Relaxed structures: NiAl(110) on AlF3(01−12) (rhombohedral trifluoride structure)

The metal film is strained to fit the substrate, and the learned potential PET-MAD placed it. DFT then relaxed the substrate's upper half and the film's two nearest planes, with the rest of the film rigid.

The substrate's slab alone (18 Al and 54 F atoms), relaxed in r2SCAN+rVV10:
72
Lattice="0 5.0022 0 -14.4046 0 0 0 0 29.5148" pbc="T T F"
F -11.52 2.199 5.5
F -6.719 2.199 5.5
F -1.917 2.199 5.5
F -13.115 0.629 6.813
F -8.313 0.629 6.813
F -3.512 0.629 6.813
F -13.511 3.173 6.856
F -8.71 3.173 6.856
F -3.908 3.173 6.856
Al -12.036 2.1 7.082
Al -7.235 2.1 7.082
Al -2.433 2.1 7.082
Al -14.403 4.584 7.382
Al -9.601 4.584 7.382
Al -4.8 4.584 7.382
F -10.636 0.99 7.54
F -5.834 0.99 7.54
F -1.033 0.99 7.54
F -11.048 3.596 7.564
F -6.246 3.596 7.564
F -1.445 3.596 7.564
F -12.464 2.004 8.924
F -7.662 2.004 8.924
F -2.861 2.004 8.924
F -13.858 4.514 9.027
F -9.056 4.514 9.027
F -4.255 4.514 9.027
F -11.046 0.427 10.357
F -6.245 0.427 10.357
F -1.443 0.427 10.357
F -10.561 2.929 10.357
F -5.759 2.929 10.357
F -0.957 2.929 10.357
Al -12.004 1.911 10.707
Al -7.202 1.911 10.707
Al -2.401 1.911 10.707
Al -9.603 4.412 10.707
Al -4.801 4.412 10.707
Al 0 4.412 10.707
F -13.439 0.895 11.068
F -8.637 0.895 11.068
F -3.836 0.895 11.068
F -12.961 3.383 11.068
F -8.159 3.383 11.068
F -3.357 3.383 11.068
F -11.446 1.808 12.387
F -6.645 1.808 12.387
F -1.843 1.808 12.387
F -10.06 4.318 12.489
F -5.258 4.318 12.489
F -0.457 4.318 12.489
F -13.44 2.727 13.85
F -8.639 2.727 13.85
F -3.837 2.727 13.85
F -13.029 0.33 13.872
F -8.228 0.33 13.872
F -3.426 0.33 13.872
Al -11.993 1.738 14.03
Al -7.192 1.738 14.03
Al -2.39 1.738 14.03
Al -9.627 4.222 14.332
Al -4.826 4.222 14.332
Al -0.024 4.222 14.332
F -10.708 0.689 14.601
F -5.906 0.689 14.601
F -1.105 0.689 14.601
F -11.102 3.147 14.559
F -6.3 3.147 14.559
F -1.499 3.147 14.559
F -13.913 4.124 15.913
F -9.111 4.124 15.913
F -4.309 4.124 15.913

The strained film alone (24 Al and 24 Ni atoms), relaxed in r2SCAN+rVV10:
48
Lattice="0 5.0022 0 -14.4046 0 0 0 0 29.5148" pbc="T T F"
Al -9.37 0.928 18.2
Al -2.168 0.928 18.2
Al -14.172 2.596 18.2
Al -6.969 2.596 18.2
Al -11.771 4.263 18.2
Al -4.569 4.263 18.2
Ni -14.172 0.094 18.364
Ni -6.969 0.094 18.364
Ni -11.771 1.762 18.364
Ni -4.569 1.762 18.364
Ni -9.37 3.429 18.364
Ni -2.168 3.429 18.364
Al -12.971 0.928 20.243
Al -5.769 0.928 20.243
Al -10.57 2.595 20.243
Al -3.368 2.595 20.243
Al -8.17 4.263 20.243
Al -0.967 4.263 20.243
Ni -10.57 0.094 20.272
Ni -3.368 0.094 20.272
Ni -8.17 1.762 20.272
Ni -0.967 1.762 20.272
Ni -12.971 3.429 20.272
Ni -5.769 3.429 20.272
Ni -14.171 0.094 22.23
Ni -6.969 0.094 22.23
Al -9.37 0.928 22.23
Al -2.167 0.928 22.23
Ni -11.77 1.762 22.23
Ni -4.568 1.762 22.23
Al -14.171 2.596 22.23
Al -6.969 2.596 22.23
Ni -9.37 3.429 22.23
Ni -2.167 3.429 22.23
Al -11.77 4.263 22.23
Al -4.568 4.263 22.23
Ni -10.57 0.094 24.251
Ni -3.368 0.094 24.251
Al -12.971 0.928 24.251
Al -5.768 0.928 24.251
Ni -8.169 1.762 24.251
Ni -0.967 1.762 24.251
Al -10.57 2.596 24.251
Al -3.368 2.596 24.251
Ni -12.971 3.429 24.251
Ni -5.768 3.429 24.251
Al -8.169 4.263 24.251
Al -0.967 4.263 24.251
